Relaxed crystal structures

Bi2ScO6 (P321), relaxed in r2SCAN:
{"group": "P321", "cell": {"a": 9.268, "c": 4.873}, "sites": [["Bi", "3e", 0.3669, 0, 0], ["Bi", "3f", 0.7014, 0, 0.5], ["Sc", "1a", 0, 0, 0], ["Sc", "2d", "1/3", "2/3", 0.4978], ["O", "6g", 0.095, 0.2168, 0.2352], ["O", "6g", 0.1149, 0.5865, 0.2697], ["O", "6g", 0.2212, 0.4436, 0.7267]]}

Rh2MoO6 (P42/mnm), relaxed in r2SCAN:
{"group": "P4_2/mnm", "cell": {"a": 4.61, "c": 9.07}, "sites": [["Rh", "4e", 0, 0, 0.3314], ["Mo", "2a", 0, 0, 0], ["O", "4f", 0.3019, 0.3019, 0], ["O", "8j", 0.3033, 0.3033, 0.3435]]}

RbOs2O6 (Fd-3m), relaxed in r2SCAN:
{"group": "Fd-3m", "origin": 2, "cell": {"a": 10.113}, "sites": [["Rb", "8a", 0.125, 0.125, 0.125], ["Os", "16d", 0.5, 0.5, 0.5], ["O", "48f", 0.434, 0.125, 0.125]]}

KOs2O6 (P-1), relaxed in r2SCAN:
{"group": "P-1", "cell": {"a": 5.605, "b": 6.442, "c": 7.255, "alpha": 65.43, "beta": 70.27, "gamma": 75.56}, "sites": [["K", "2i", 0.1908, 0.2014, 0.3904], ["Os", "2i", 0.1846, 0.8586, 0.952], ["Os", "2i", 0.3669, 0.4126, 0.7369], ["O", "2i", 0.0141, 0.3898, 0.8742], ["O", "2i", 0.0996, 0.9795, 0.1749], ["O", "2i", 0.3034, 0.7181, 0.7377], ["O", "2i", 0.3005, 0.5423, 0.463], ["O", "2i", 0.3791, 0.1088, 0.7582], ["O", "2i", 0.4865, 0.6885, 0.0398]]}

KOs2O6 (Fd-3m), relaxed in r2SCAN:
{"group": "Fd-3m", "origin": 2, "cell": {"a": 10.088}, "sites": [["K", "8a", 0.125, 0.125, 0.125], ["Os", "16d", 0.5, 0.5, 0.5], ["O", "48f", 0.433, 0.125, 0.125]]}

PbRe2O6 (R-3m), relaxed in r2SCAN:
{"group": "R-3m", "cell": {"a": 10.458, "c": 11.148}, "sites": [["Pb", "3a", 0, 0, 0], ["Pb", "6c", 0, 0, 0.3245], ["Re", "18g", 0.3488, 0, 0.5], ["O", "18f", 0.2958, 0, 0], ["O", "18h", 0.0958, 0.9042, 0.8131], ["O", "18h", 0.1529, 0.8471, 0.4779]]}

PbRe2O6 (R-3m), no spin, relaxed in r2SCAN:
{"group": "R-3m", "cell": {"a": 10.466, "c": 11.17}, "sites": [["Pb", "3a", 0, 0, 0], ["Pb", "6c", 0, 0, 0.3212], ["Re", "18g", 0.3478, 0, 0.5], ["O", "18f", 0.2978, 0, 0], ["O", "18h", 0.0965, 0.9035, 0.8143], ["O", "18h", 0.1545, 0.8455, 0.4788]]}

Ti2NbO6 (C2), relaxed in r2SCAN:
{"group": "C2", "cell": {"a": 14.821, "b": 8.65, "c": 4.539, "beta": 90.72}, "sites": [["Ti", "2a", 0, 0, 0], ["Ti", "2b", 0, 0.6701, 0.5], ["Ti", "4c", 0.1586, 0.2203, 0.492], ["Ti", "4c", 0.1792, 0.552, 0.9983], ["Nb", "2a", 0, 0.3562, 0], ["Nb", "4c", 0.1687, 0.8709, 0.4923], ["O", "4c", 0.0534, 0.1992, 0.7685], ["O", "4c", 0.0547, 0.8605, 0.7416], ["O", "4c", 0.0583, 0.5371, 0.7686], ["O", "4c", 0.106, 0.0363, 0.2624], ["O", "4c", 0.1112, 0.6995, 0.2704], ["O", "4c", 0.1127, 0.381, 0.2366], ["O", "4c", 0.2194, 0.0465, 0.732], ["O", "4c", 0.2196, 0.3832, 0.7474], ["O", "4c", 0.2265, 0.708, 0.7528]]}
